Relaxed surfaces of Sb29Ga5In (P3m1)

Miller indices refer to the conventional cell with roughly a = 4.3 Å, c = 64.1 Å. A slab's termination, or an adsorbate's site, needn't be the most stable one. Unless it was free, the lattice is the bulk crystal's, which may come from another functional.

A (0 1 -1 11) slab (20 Ga, 4 In and 116 Sb atoms), relaxed in r2SCAN+rVV10 with the first 64 atoms held:
140
Lattice="4.338 0 0 -2.169 76.4273 0 0 0 26.7135" pbc="T T F"
Sb 2.169 26.863 11.073
Sb 0 5.85 11.182
Sb 0 24.396 11.17
Sb 2.169 31.314 11.19
Sb 0 28.829 11.298
Sb 2.169 35.804 11.281
Sb 0 33.274 11.418
Sb 2.169 40.315 11.359
Sb 2.169 44.837 11.429
Sb 0 37.756 11.515
Sb 2.169 49.361 11.499
Sb 0 42.262 11.596
Sb 2.169 53.885 11.568
Sb 2.169 58.406 11.64
Sb 0 46.783 11.667
Sb 0 51.306 11.737
Sb 2.169 62.919 11.716
Ga 2.169 7.26 11.764
Sb 0 18.81 11.783
Sb 0 55.831 11.806
Sb 2.169 67.412 11.805
Sb 0 60.353 11.876
Sb 2.169 71.856 11.926
Sb 0 64.87 11.951
Sb 0 69.372 12.034
Sb 2.169 2.06 12.129
Sb 0 73.829 12.146
In 2.169 76.161 12.136
Ga 2.169 20.212 12.371
Ga 0 3.613 12.62
Sb 2.169 15.164 12.638
Ga 0 16.571 13.223
Sb 0 11.522 13.491
Ga 2.169 12.93 14.074
Sb 0 24.51 14.074
Sb 0 28.894 14.234
Sb 2.169 7.882 14.342
Sb 2.169 26.428 14.33
Sb 0 33.345 14.35
Sb 0 37.835 14.441
Sb 2.169 30.861 14.458
Sb 0 42.346 14.519
Sb 2.169 35.305 14.578
Sb 0 46.869 14.589
Sb 2.169 39.787 14.675
Sb 0 51.392 14.659
Sb 0 55.916 14.728
Sb 2.169 44.293 14.756
Sb 2.169 48.814 14.827
Sb 0 60.437 14.8
Ga 0 9.291 14.925
Sb 2.169 20.842 14.944
Sb 2.169 53.338 14.897
Sb 0 64.95 14.876
Sb 2.169 57.862 14.966
Sb 2.169 62.385 15.036
Sb 0 69.444 14.965
Sb 2.169 66.901 15.111
Sb 0 73.887 15.086
Sb 2.169 71.403 15.194
In 2.169 1.765 15.296
Sb 0 4.092 15.289
Sb 2.169 75.86 15.307
Ga 0 22.243 15.531
Sb 0 7.311 7.005
Sb 0 20.097 7.625
Sb 2.169 3.783 7.763
Sb 2.169 21.909 8.12
Sb 0 24.641 8.06
Ga 2.169 8.211 8.166
Sb 2.169 26.506 8.173
Sb 0 29.178 8.311
Sb 2.169 31.059 8.271
Sb 2.169 16.696 8.411
Sb 0 33.662 8.422
Sb 2.169 35.537 8.376
Sb 0 38.158 8.516
Sb 2.169 40.033 8.459
Sb 2.169 44.544 8.533
Ga 0 5.119 8.589
Sb 0 42.669 8.597
Sb 2.169 49.064 8.604
Sb 0 47.189 8.669
Sb 0 51.713 8.738
Sb 2.169 53.588 8.674
Sb 2.169 58.111 8.745
Sb 0 56.236 8.807
Sb 2.169 62.638 8.821
Sb 0 60.762 8.874
Sb 0 65.29 8.944
Sb 2.169 67.169 8.909
Sb 0 69.839 9.005
Sb 2.169 71.73 9.008
In 0 74.37 9.093
Sb 0 0.09 9.213
Sb 0 13.159 9.246
Ga 0 17.951 9.273
Ga 2.169 1.773 9.421
Ga 2.169 14.542 10.001
Sb 2.169 9.561 10.424
Ga 0 11.08 10.829
Sb 2.169 22.456 10.934
Ga 2.169 5.649 15.768
Sb 0 17.326 15.804
Ga 2.169 18.685 16.552
Ga 0 14.899 16.722
Sb 2.169 13.428 16.767
Sb 2.169 26.534 17.284
Sb 0 28.409 17.319
Sb 2.169 31.064 17.369
Sb 0 32.934 17.368
Sb 0 37.434 17.446
Sb 0 10.087 17.491
Sb 2.169 35.561 17.483
Sb 0 41.944 17.518
Sb 2.169 40.07 17.574
Sb 0 46.463 17.588
Sb 2.169 44.589 17.651
Sb 2.169 49.112 17.723
Sb 0 50.986 17.657
Sb 0 55.51 17.727
Sb 2.169 53.635 17.792
Sb 0 60.032 17.8
Sb 2.169 58.157 17.862
Sb 2.169 62.671 17.934
Sb 0 64.547 17.877
Sb 0 23.198 18.018
Sb 2.169 67.178 18.011
Sb 0 69.056 17.97
Sb 2.169 71.653 18.104
Ga 0 7.594 18.184
Sb 0 73.531 18.156
Sb 2.169 76.034 18.217
Sb 2.169 1.508 18.393
In 0 3.696 18.378
Sb 2.169 6.083 18.457
Ga 2.169 11.312 18.607
Ga 0 20.697 18.797
Sb 2.169 19.217 19.146
Ga 2.169 24.459 19.165

A (10-16) slab (15 Ga, 3 In and 87 Sb atoms), relaxed in r2SCAN+rVV10 with the first 39 atoms held:
105
Lattice="4.338 0 0 0 68.1284 0 0 0 24.9865" pbc="T T F"
Sb 2.169 58.901 10.559
Sb 0 62.797 10.597
Sb 0 10.175 10.726
Sb 2.169 66.918 10.715
Ga 0 3.517 11.046
Ga 2.169 14.733 10.997
Sb 0 6.02 11.923
Sb 2.169 17.276 11.888
Sb 0 21.089 11.898
Sb 2.169 24.977 11.935
Sb 0 28.909 11.986
Sb 2.169 32.865 12.046
Sb 0 36.834 12.111
Ga 2.169 10.579 12.195
Sb 2.169 40.803 12.175
Sb 0 44.773 12.24
Ga 0 67.486 12.241
Sb 2.169 48.74 12.304
Sb 0 52.698 12.365
Sb 2.169 56.634 12.418
In 2.169 64.239 12.43
Sb 0 60.514 12.451
Sb 0 1.867 13.121
Sb 2.169 13.091 13.075
Ga 2.169 6.426 13.393
Sb 0 18.253 13.558
Sb 2.169 22.121 13.587
Sb 0 26.002 13.621
Sb 2.169 29.925 13.669
Sb 0 33.876 13.727
Sb 2.169 37.842 13.791
Sb 0 41.812 13.856
Sb 2.169 45.782 13.921
Sb 0 49.751 13.986
Sb 2.169 53.713 14.047
Sb 0 57.658 14.104
Sb 2.169 61.554 14.143
Sb 2.169 8.932 14.271
Sb 0 65.675 14.26
Sb 0 67.71 7.067
Sb 0 19.3 7.936
Sb 2.169 23.009 7.901
Sb 2.169 7.659 8.189
Sb 0 26.576 8.158
Sb 2.169 30.251 8.33
Sb 0 34.067 8.425
Ga 2.169 0.276 8.453
Ga 2.169 5.188 8.549
Ga 0 11.956 8.477
Sb 2.169 37.976 8.494
Sb 0 41.923 8.56
Sb 2.169 45.879 8.628
Sb 0 49.837 8.685
Sb 2.169 53.79 8.736
Sb 0 57.758 8.941
In 0 65.491 8.986
Sb 2.169 61.592 9.059
Sb 0 14.788 9.442
Sb 2.169 20.567 9.391
Sb 0 24.039 9.549
Sb 2.169 2.844 9.57
Sb 2.169 27.68 9.761
Ga 0 7.678 9.859
Ga 0 17.48 9.877
Sb 0 31.445 9.876
Sb 2.169 35.306 9.939
Sb 0 39.23 9.993
Sb 2.169 43.18 10.056
Sb 0 47.135 10.121
Sb 2.169 51.093 10.174
Sb 0 55.031 10.234
Ga 0 13.183 14.64
Ga 2.169 2.138 14.654
Ga 2.169 66.872 15.287
Sb 2.169 4.715 15.443
Sb 0 15.949 15.443
Sb 2.169 19.755 15.697
Ga 0 9.383 15.78
Sb 0 23.656 15.774
Sb 2.169 27.582 15.815
Sb 0 31.517 15.864
Sb 2.169 35.455 15.917
Sb 0 39.375 15.965
Sb 2.169 43.235 16.02
In 0 60.394 16.003
Sb 0 46.991 16.144
Sb 2.169 50.617 16.409
Ga 0 5.795 16.514
Sb 0 11.815 16.839
Sb 0 54.113 16.783
Sb 2.169 0.737 16.874
Sb 2.169 16.989 17.015
Sb 2.169 57.476 16.976
Sb 0 20.981 17.213
Sb 2.169 24.909 17.273
Sb 0 28.84 17.31
Sb 2.169 32.776 17.36
Sb 0 36.712 17.417
Sb 2.169 40.618 17.479
Sb 0 44.426 17.572
Sb 2.169 48.075 17.759
Sb 0 7.864 17.976
Sb 0 51.581 18.09
Sb 0 58.737 18.418
Sb 2.169 55.059 18.474

A (10-16) slab (15 Ga, 3 In and 87 Sb atoms), relaxed in r2SCAN+rVV10 with the first 35 atoms held:
105
Lattice="4.338 0 0 0 68.1284 0 0 0 24.133" pbc="T T F"
Sb 2.169 14.79 10.715
Sb 0 18.603 10.725
Sb 0 3.534 10.75
Sb 2.169 22.491 10.761
Sb 0 26.423 10.813
Sb 2.169 30.379 10.873
Sb 0 34.348 10.937
Ga 2.169 8.093 11.021
Sb 2.169 38.317 11.002
Sb 0 42.287 11.067
Sb 2.169 46.254 11.131
Ga 0 65 11.068
Sb 0 50.212 11.192
Sb 2.169 54.148 11.244
Sb 0 58.028 11.278
In 2.169 61.753 11.257
Sb 2.169 10.605 11.902
Sb 0 67.51 11.948
Ga 2.169 3.94 12.219
Sb 0 15.767 12.385
Sb 2.169 19.635 12.414
Sb 0 23.517 12.448
Sb 2.169 27.439 12.496
Sb 0 31.39 12.554
Sb 2.169 35.356 12.618
Sb 0 39.326 12.683
Sb 2.169 43.296 12.748
Sb 0 47.265 12.812
Sb 2.169 51.227 12.874
Sb 0 55.172 12.93
Sb 2.169 59.068 12.969
Sb 2.169 6.446 13.098
Sb 0 63.189 13.087
Ga 0 11.004 13.369
Ga 2.169 67.917 13.418
Ga 2.169 66.735 6.996
Ga 0 9.329 7.083
Sb 0 14.782 7.096
Sb 2.169 19.984 7.081
Sb 0 23.745 7.116
Sb 2.169 27.61 7.194
Sb 2.169 3.984 7.309
Sb 0 31.526 7.254
Sb 2.169 35.479 7.313
Sb 0 39.442 7.374
Sb 2.169 43.404 7.434
Sb 0 47.357 7.49
Sb 2.169 51.293 7.537
Sb 0 55.206 7.575
Sb 2.169 59.071 7.643
In 0 63.199 7.983
Sb 2.169 1.174 8.337
Sb 2.169 16.346 8.337
Sb 0 12.161 8.355
Sb 0 21.132 8.537
Ga 0 5.012 8.584
Sb 2.169 24.974 8.618
Sb 0 28.856 8.696
Sb 2.169 32.783 8.75
Sb 0 36.739 8.806
Sb 2.169 40.703 8.866
Sb 0 44.665 8.926
Sb 2.169 48.614 8.986
Sb 0 52.542 9.037
Sb 2.169 56.415 9.091
Sb 0 60.252 9.144
Sb 2.169 64.88 9.405
Sb 0 7.67 9.458
Ga 0 1.073 9.892
Ga 2.169 12.263 9.876
Sb 2.169 2.328 14.272
Sb 0 13.519 14.348
Ga 0 6.741 14.512
Sb 2.169 17.299 14.544
Sb 0 21.21 14.611
Sb 2.169 25.111 14.655
Sb 0 29.036 14.702
Ga 2.169 63.787 14.656
Sb 2.169 32.981 14.757
Sb 0 36.941 14.817
Sb 2.169 40.907 14.877
Sb 0 44.868 14.936
Sb 2.169 48.809 14.992
Sb 0 52.711 15.025
Sb 2.169 56.581 15.041
Sb 0 9.195 15.677
Sb 2.169 66.459 15.651
Ga 0 2.663 15.787
Sb 2.169 14.496 15.943
In 0 60.402 15.89
Sb 0 18.504 16.05
Sb 2.169 22.437 16.12
Sb 0 26.362 16.153
Sb 2.169 30.297 16.196
Sb 0 34.242 16.249
Ga 0 68.088 16.174
Ga 2.169 7.483 16.347
Sb 2.169 38.201 16.308
Sb 0 42.164 16.368
Sb 2.169 46.118 16.43
Sb 0 50.049 16.49
Sb 2.169 53.94 16.518
Sb 0 57.633 16.648
Sb 2.169 61.997 16.627
Sb 0 5.33 16.764

A (11-23) slab (25 Ga, 5 In and 145 Sb atoms), relaxed in r2SCAN+rVV10 with the first 67 atoms held:
175
Lattice="7.5136 0 0 3.7568 64.6198 0 0 0 25.4668" pbc="T T F"
Ga 7.514 7.212 10.694
Sb 5.009 50.754 10.74
Sb 3.757 29.584 10.778
Sb 7.514 52.261 10.893
Sb 7.514 9.854 10.961
Ga 2.505 10.716 11.048
Sb 6.261 31.81 11.003
Sb 10.018 54.467 11.116
Sb 8.766 33.312 11.155
Sb 2.505 13.365 11.316
Sb 5.009 55.984 11.27
Ga 5.009 14.222 11.403
Sb 3.757 35.557 11.382
Sb 6.261 37.058 11.534
Sb 7.514 58.121 11.486
Sb 10.018 59.654 11.641
Sb 5.009 16.903 11.674
Sb 7.514 18.37 11.823
Sb 8.766 39.306 11.762
In 5.009 61.611 11.839
Sb 3.757 40.806 11.914
Sb 2.505 20.487 12.037
Sb 7.514 63.562 12.037
Sb 6.261 43.054 12.141
Ga 10.018 64.598 12.141
Sb 5.009 22.012 12.191
Sb 8.766 44.555 12.293
Sb 6.261 2.624 12.409
Sb 7.514 24.149 12.408
Ga 1.252 3.49 12.497
Sb 3.757 46.8 12.52
Sb 2.505 25.667 12.561
Sb 6.261 48.303 12.672
Sb 1.252 6.129 12.764
Sb 5.009 27.858 12.783
Ga 3.757 6.993 12.852
Sb 7.514 29.366 12.936
Sb 8.766 50.536 12.898
Sb 3.757 9.636 13.119
Sb 3.757 52.042 13.051
Ga 6.261 10.498 13.206
Sb 2.505 31.592 13.161
Sb 5.009 33.094 13.313
Sb 6.261 54.249 13.274
Sb 8.766 55.765 13.428
Sb 6.261 13.147 13.474
Sb 7.514 35.339 13.54
Ga 1.252 14.004 13.561
Sb 3.757 57.902 13.644
Sb 2.505 36.839 13.692
Sb 1.252 16.685 13.832
Sb 6.261 59.435 13.799
Sb 5.009 39.087 13.92
Sb 3.757 18.152 13.981
In 8.766 61.393 13.997
Sb 7.514 40.587 14.072
Sb 6.261 20.268 14.195
Sb 3.757 63.344 14.195
Sb 8.766 21.793 14.349
Sb 2.505 42.836 14.299
Ga 6.261 64.379 14.299
Sb 5.009 44.337 14.451
Sb 2.505 2.405 14.567
Sb 3.757 23.931 14.566
Ga 5.009 3.271 14.655
Sb 6.261 25.449 14.719
Sb 7.514 46.581 14.678
Sb 7.567 58.471 7.338
Sb 10.028 59.896 7.265
In 5.052 62.058 7.524
Sb 8.658 39.771 7.67
Sb 3.472 41.321 7.746
Sb 2.296 21.015 7.811
Sb 7.671 63.885 7.758
Sb 6.118 3.293 7.882
Sb 6.297 43.598 7.91
Sb 4.703 22.445 7.972
Sb 7.504 24.694 8.111
Sb 8.644 45.096 8.057
Sb 1.086 6.758 8.283
Sb 2.369 26.184 8.276
Sb 3.862 47.295 8.363
Ga 5.967 0.748 8.469
Sb 3.58 10.29 8.631
Sb 5.16 28.308 8.576
Sb 6.128 48.839 8.603
Sb 8.87 50.979 8.704
Ga 0.914 4.185 8.769
Sb 7.409 29.889 8.858
Sb 6.093 13.836 8.993
Sb 2.642 31.972 9.043
Sb 3.586 52.657 8.976
Ga 3.389 7.713 9.113
Sb 6.39 54.623 9.14
Sb 8.382 17.41 9.245
Sb 8.63 56.372 9.165
Sb 4.794 33.729 9.264
Sb 3.77 58.361 9.329
In 8.995 61.746 9.336
Sb 7.614 35.712 9.412
Sb 6.234 59.897 9.441
Ga 5.886 11.255 9.461
Sb 9.672 37.68 9.5
Sb 3.296 18.942 9.614
Sb 4.975 39.672 9.551
Sb 7.261 41.427 9.644
Sb 6.182 20.822 9.843
Sb 2.524 43.308 9.844
Ga 2.619 0.111 9.927
Ga 0.872 14.827 9.859
Sb 8.475 22.578 9.877
Sb 3.81 63.785 9.904
Sb 3.756 24.393 10.06
Sb 4.883 45.03 10.078
Sb 2.53 2.768 10.265
Ga 5.029 3.692 10.294
Sb 6.146 26.071 10.304
Sb 7.611 46.923 10.265
Sb 8.865 27.937 10.51
Sb 9.922 48.72 10.481
Sb 5.018 6.331 10.625
Sb 5.043 5.916 14.898
Sb 9.898 48.255 14.931
Sb 8.867 27.464 14.989
Ga 7.567 6.752 15.07
Sb 5.101 50.132 15.138
Sb 3.674 29.246 15.198
Sb 7.553 9.404 15.252
Ga 2.552 10.26 15.415
Sb 6.396 31.129 15.383
Sb 7.492 51.805 15.388
Sb 2.552 12.92 15.609
Sb 8.755 32.852 15.608
Sb 10.271 53.647 15.557
Sb 5.051 55.409 15.619
Ga 5.09 13.708 15.784
Sb 4.012 34.728 15.808
Sb 7.863 57.318 15.755
Sb 9.959 59.259 15.78
Ga 5.943 0.026 15.861
Sb 4.965 16.38 15.948
Sb 6.299 36.481 15.901
Sb 9.111 38.472 15.948
Sb 3.656 40.439 16.039
Sb 7.49 17.758 16.15
In 5.102 61.097 16.129
Sb 6.48 42.424 16.19
Sb 7.63 63.059 16.161
Ga 0.881 3.442 16.333
Sb 4.851 21.585 16.35
Sb 8.632 44.178 16.414
Sb 7.673 23.559 16.512
Sb 2.539 19.977 16.626
Sb 3.847 46.295 16.572
Ga 3.412 6.918 16.684
Sb 2.403 25.217 16.757
Sb 5.148 27.336 16.868
Sb 6.087 47.874 16.861
Sb 6.069 2.392 16.96
Ga 5.934 10.414 17.043
Sb 7.416 28.885 17.111
Sb 8.877 50.007 17.17
Sb 3.724 51.52 17.324
Sb 1.106 5.846 17.355
Ga 0.925 13.939 17.374
Sb 2.637 31.068 17.4
Sb 4.982 32.568 17.547
Sb 6.539 53.765 17.47
Sb 8.902 55.268 17.567
Sb 3.618 9.342 17.689
Sb 7.805 34.835 17.708
Sb 2.616 36.387 17.781
Sb 6.145 12.844 18.069
Sb 3.669 17.663 18.114
Sb 1.146 16.344 18.417
